Relaxed structures from a DFT study of atomic B adsorbed on Rh(211)

They can include metastable forms and reference structures, such as a clean host or a free molecule. Learned potentials proposed many of the starting structures, and made any amorphous part.

A slab (BRh72), relaxed in rev-vdW-DF2 with the first 36 atoms held:
73
Lattice="10.4379 0 0 -2.0876 10.227 0 0 0 22.5" pbc="T T F"
Rh 9.394 0.852 6
Rh 7.307 2.557 6
Rh 5.219 4.261 6
Rh 3.131 5.966 6
Rh 1.044 7.67 6
Rh -1.044 9.375 6
Rh 3.479 0 6.778
Rh 1.392 1.704 6.778
Rh -0.696 3.409 6.778
Rh 7.654 5.114 6.778
Rh 5.567 6.818 6.778
Rh 3.479 8.523 6.778
Rh 5.915 0.852 7.556
Rh 3.827 2.557 7.556
Rh 1.74 4.261 7.556
Rh -0.348 5.966 7.556
Rh 8.002 7.67 7.556
Rh 5.915 9.375 7.556
Rh 0 0 8.334
Rh 8.35 1.704 8.334
Rh 6.263 3.409 8.334
Rh 4.175 5.114 8.334
Rh 2.088 6.818 8.334
Rh 0 8.523 8.334
Rh 2.436 0.852 9.112
Rh 0.348 2.557 9.112
Rh 8.698 4.261 9.112
Rh 6.611 5.966 9.112
Rh 4.523 7.67 9.112
Rh 2.436 9.375 9.112
Rh 6.959 0 9.89
Rh 4.871 1.704 9.89
Rh 2.783 3.409 9.89
Rh 0.696 5.114 9.89
Rh -1.392 6.818 9.89
Rh 6.959 8.523 9.89
Rh 9.383 0.839 10.643
Rh 7.29 2.541 10.639
Rh -1.056 9.355 10.639
Rh 5.205 4.248 10.654
Rh 3.118 5.949 10.656
Rh 1.034 7.654 10.654
Rh 1.368 1.68 11.398
Rh 9.723 3.38 11.398
Rh 7.636 5.088 11.389
Rh 5.546 6.796 11.403
Rh 3.462 8.497 11.403
Rh 1.37 10.204 11.389
Rh 5.909 0.847 12.183
Rh 3.824 2.556 12.174
Rh 1.735 4.256 12.176
Rh -0.348 5.963 12.174
Rh 7.998 7.664 12.183
Rh 5.905 9.363 12.186
Rh 0.073 0 13.048
Rh 8.336 1.776 13.049
Rh 6.256 3.401 13.031
Rh 4.171 5.113 13.038
Rh 2.088 6.814 13.038
Rh -0.007 8.514 13.031
Rh 2.453 0.856 13.704
Rh 0.367 2.58 13.713
Rh 8.698 4.279 13.704
Rh 6.59 5.92 13.675
Rh 4.503 7.646 13.71
Rh 2.395 9.345 13.675
B 8.847 0.182 14.201
Rh 4.835 1.657 14.418
Rh 2.768 3.378 14.418
Rh 0.668 5.092 14.418
Rh 9.007 6.773 14.418
Rh 6.948 8.404 14.511
Rh 4.757 10.193 14.511

A slab (BRh72), relaxed in rev-vdW-DF2 with the first 36 atoms held:
73
Lattice="10.4379 0 0 -2.0876 10.227 0 0 0 22.5" pbc="T T F"
Rh 9.394 0.852 6
Rh 7.307 2.557 6
Rh 5.219 4.261 6
Rh 3.131 5.966 6
Rh 1.044 7.67 6
Rh -1.044 9.375 6
Rh 3.479 0 6.778
Rh 1.392 1.704 6.778
Rh -0.696 3.409 6.778
Rh 7.654 5.114 6.778
Rh 5.567 6.818 6.778
Rh 3.479 8.523 6.778
Rh 5.915 0.852 7.556
Rh 3.827 2.557 7.556
Rh 1.74 4.261 7.556
Rh -0.348 5.966 7.556
Rh 8.002 7.67 7.556
Rh 5.915 9.375 7.556
Rh 0 0 8.334
Rh 8.35 1.704 8.334
Rh 6.263 3.409 8.334
Rh 4.175 5.114 8.334
Rh 2.088 6.818 8.334
Rh 0 8.523 8.334
Rh 2.436 0.852 9.112
Rh 0.348 2.557 9.112
Rh 8.698 4.261 9.112
Rh 6.611 5.966 9.112
Rh 4.523 7.67 9.112
Rh 2.436 9.375 9.112
Rh 6.959 0 9.89
Rh 4.871 1.704 9.89
Rh 2.783 3.409 9.89
Rh 0.696 5.114 9.89
Rh -1.392 6.818 9.89
Rh 6.959 8.523 9.89
Rh 5.21 4.25 10.649
Rh 9.382 0.837 10.654
Rh 7.295 2.543 10.652
Rh 3.121 5.952 10.652
Rh 1.031 7.655 10.654
Rh -1.053 9.364 10.66
Rh 1.376 1.688 11.404
Rh 9.725 3.379 11.398
Rh 7.64 5.094 11.39
Rh 5.551 6.8 11.39
Rh 3.453 8.5 11.398
Rh 1.379 10.208 11.405
Rh 5.902 0.85 12.182
Rh 3.827 2.556 12.215
Rh 1.74 4.248 12.182
Rh -0.353 5.962 12.173
Rh 7.999 7.666 12.174
Rh 5.913 9.369 12.173
Rh 8.34 1.7 13.033
Rh 6.265 3.425 13.009
Rh 4.191 5.119 13.009
Rh 2.086 6.807 13.033
Rh 0.003 8.499 13.047
Rh 8.327 10.225 13.047
Rh 2.365 0.765 13.707
Rh 0.316 2.557 13.694
Rh 8.679 4.254 13.69
Rh 6.605 5.959 13.696
Rh 4.52 7.65 13.69
Rh 2.443 9.343 13.694
Rh 0.623 5.085 14.423
Rh 9.006 6.772 14.415
Rh 6.922 8.475 14.415
Rh 4.858 10.15 14.423
Rh 5.024 1.693 14.507
Rh 2.741 3.558 14.507
B 3.188 1.775 15.181
